Relaxed structures: Zn0.6875Cd0.3125Se/Hg0.125Zn0.5625Cd0.1875Mg0.125Se on Zn0.75Cd0.25Se(001)

Each layer is strained to the substrate's lattice, and an alloy is one quasirandom cell.

Bulk Hg0.125Zn0.5625Cd0.1875Mg0.125Se, strained in its (001) plane (3 Cd, 2 Hg, 2 Mg, 16 Se and 9 Zn atoms), relaxed in r2SCAN+rVV10:
32
Lattice="8.1515 0 0 0 8.1515 0 0 0 11.8352" pbc="T T T"
Zn 0.028 4.115 0.678
Zn 4.053 4.112 0.681
Hg 0.035 8.104 0.662
Cd 4.051 8.105 0.676
Se 6.113 4.036 2.027
Se 2.045 4.222 2.111
Se 6.103 0.06 2.286
Se 2.054 8.03 2.363
Hg 2.053 2.13 3.746
Mg 6.089 2.122 3.737
Cd 6.102 6.044 3.74
Zn 2.052 6.049 3.76
Se 0.115 6.043 5.233
Se 8.075 2.107 5.327
Se 3.964 6.097 5.289
Se 4.136 2.039 5.392
Zn 0.035 4.104 6.706
Zn 4.042 4.101 6.709
Mg 0.031 8.124 6.718
Zn 4.029 8.114 6.728
Se 6.115 4.188 8.017
Se 2.039 4.072 8.129
Se 6.051 8.03 8.12
Se 2.09 0.004 8.243
Zn 2.061 2.082 9.574
Cd 6.101 2.072 9.568
Zn 2.057 6.07 9.567
Zn 6.094 6.063 9.565
Se 8.148 5.99 10.922
Se 0.118 2.157 11.048
Se 4.079 5.998 10.958
Se 3.964 2.143 11.084

A superlattice of the two layers (11 Cd, 4 Hg, 3 Mg, 48 Se and 30 Zn atoms), relaxed in r2SCAN:
96
Lattice="8.1515 0 0 0 8.1515 0 0 0 35.2418" pbc="T T T"
Zn 0.012 8.132 0.771
Cd 4.08 8.131 0.77
Zn 0.007 4.084 0.861
Zn 4.07 4.086 0.876
Se 2.035 4.075 2.257
Se 6.118 4.108 2.26
Se 1.929 8.148 2.263
Se 6.236 8.122 2.269
Zn 2.005 2.03 3.62
Zn 6.154 2.034 3.599
Zn 2.005 6.118 3.63
Zn 6.157 6.12 3.686
Se 4.079 1.941 4.917
Se 0.002 2.048 5.035
Se 4.056 6.219 4.973
Se 0.032 6.106 5.094
Zn 0.024 0.027 6.44
Zn 4.048 0.029 6.435
Zn 0.024 4.052 6.442
Cd 4.038 4.058 6.464
Se 6.112 0.007 7.771
Se 2.035 0.116 7.881
Se 6.231 4.079 7.88
Se 1.906 3.972 7.991
Cd 1.989 6.152 9.448
Zn 1.985 2.019 9.458
Cd 6.158 2.01 9.471
Cd 6.172 6.152 9.462
Se 3.963 2.118 10.905
Se 4.078 6.033 11.022
Se 0.105 1.993 11.058
Se 0.006 6.153 11.175
Zn 0.017 4.045 12.431
Zn 4.051 4.044 12.414
Zn 0.025 0.029 12.547
Cd 4.062 0.037 12.506
Se 6.105 4.034 13.789
Se 2.04 4.061 13.83
Se 6.213 0.027 14.015
Se 1.945 0.009 14.054
Zn 6.124 6.036 15.234
Zn 2.025 2.109 15.321
Zn 6.125 2.108 15.326
Zn 2.027 6.038 15.287
Se 4.091 6.002 16.621
Se 8.135 5.958 16.649
Se 0.008 2.187 16.708
Se 4.067 2.15 16.677
Hg 0.013 8.126 18.148
Zn 0.002 4.097 18.235
Zn 4.072 4.1 18.163
Cd 4.073 8.131 18.159
Se 6.091 4.036 19.572
Se 2.059 4.197 19.601
Se 6.1 0.069 19.803
Se 2.055 8.03 19.828
Hg 2.061 2.114 21.248
Zn 2.057 6.049 21.237
Mg 6.092 2.119 21.26
Cd 6.096 6.059 21.259
Se 0.125 6.038 22.728
Se 8.083 2.103 22.833
Se 3.952 6.096 22.792
Se 4.137 2.038 22.899
Zn 0.036 4.103 24.215
Zn 4.04 4.1 24.218
Mg 0.042 8.116 24.206
Zn 4.033 8.112 24.229
Se 6.112 4.186 25.524
Se 2.04 4.071 25.638
Se 6.06 8.029 25.608
Se 2.091 0.003 25.736
Zn 2.063 2.074 27.075
Cd 6.091 2.062 27.071
Zn 2.062 6.076 27.068
Zn 6.088 6.071 27.065
Se 8.148 6.002 28.409
Se 0.117 2.139 28.539
Se 4.078 6.006 28.469
Se 3.959 2.138 28.599
Zn 0.028 4.113 29.974
Zn 4.047 4.115 30.029
Hg 0.042 8.097 30.012
Cd 4.041 8.105 30.044
Se 6.136 4.036 31.334
Se 2.012 4.237 31.431
Se 6.109 0.057 31.635
Se 2.043 8.021 31.737
Mg 6.155 2.14 33.045
Hg 2.009 2.154 33.066
Zn 2.003 6.029 33.126
Cd 6.143 6.026 33.062
Se 4.164 2.186 34.608
Se 3.981 5.957 34.55
Se 8.081 2.066 34.715
Se 0.087 6.07 34.654
